Relaxed structures: SrTiF6

In SrTiF6, every Ti atom was replaced by V or Zr. Each began in the structure of SrTiF6, and the atoms and the lattice relaxed within its symmetry.

SrTiF6 (Fm-3m), relaxed in r2SCAN (VASP):
{"group": "Fm-3m", "cell": {"a": 8.581}, "sites": [["F", "24e", 0, 0, 0.2814], ["Sr", "4a", 0, 0, 0], ["Ti", "4b", 0, 0, 0.5]]}

SrTiF6 (Fm-3m), relaxed in PBEsol (Quantum ESPRESSO):
{"group": "Fm-3m", "cell": {"a": 8.541}, "sites": [["F", "24e", 0, 0, 0.281], ["Sr", "4a", 0, 0, 0], ["Ti", "4b", 0, 0, 0.5]]}

SrVF6 (Fm-3m), spin-polarized, relaxed in r2SCAN (VASP):
{"group": "Fm-3m", "cell": {"a": 8.517}, "sites": [["F", "24e", 0, 0, 0.283], ["Sr", "4a", 0, 0, 0], ["V", "4b", 0, 0, 0.5]]}

SrZrF6 (Fm-3m), relaxed in r2SCAN (VASP):
{"group": "Fm-3m", "cell": {"a": 8.869}, "sites": [["F", "24e", 0, 0, 0.2725], ["Sr", "4a", 0, 0, 0], ["Zr", "4b", 0, 0, 0.5]]}

SrZrF6 (Fm-3m), relaxed in PBEsol (Quantum ESPRESSO):
{"group": "Fm-3m", "cell": {"a": 8.825}, "sites": [["F", "24e", 0, 0, 0.2722], ["Sr", "4a", 0, 0, 0], ["Zr", "4b", 0, 0, 0.5]]}

SrZrF6 (Fm-3m), held on the lattice of SrTiF6, relaxed in r2SCAN (VASP):
{"group": "Fm-3m", "cell": {"a": 8.581}, "sites": [["F", "24e", 0, 0, 0.2686], ["Sr", "4a", 0, 0, 0], ["Zr", "4b", 0, 0, 0.5]]}

SrZrF6 (Fm-3m), held on the lattice of SrTiF6, relaxed in PBEsol (Quantum ESPRESSO):
{"group": "Fm-3m", "cell": {"a": 8.541}, "sites": [["F", "24e", 0, 0, 0.2683], ["Sr", "4a", 0, 0, 0], ["Zr", "4b", 0, 0, 0.5]]}
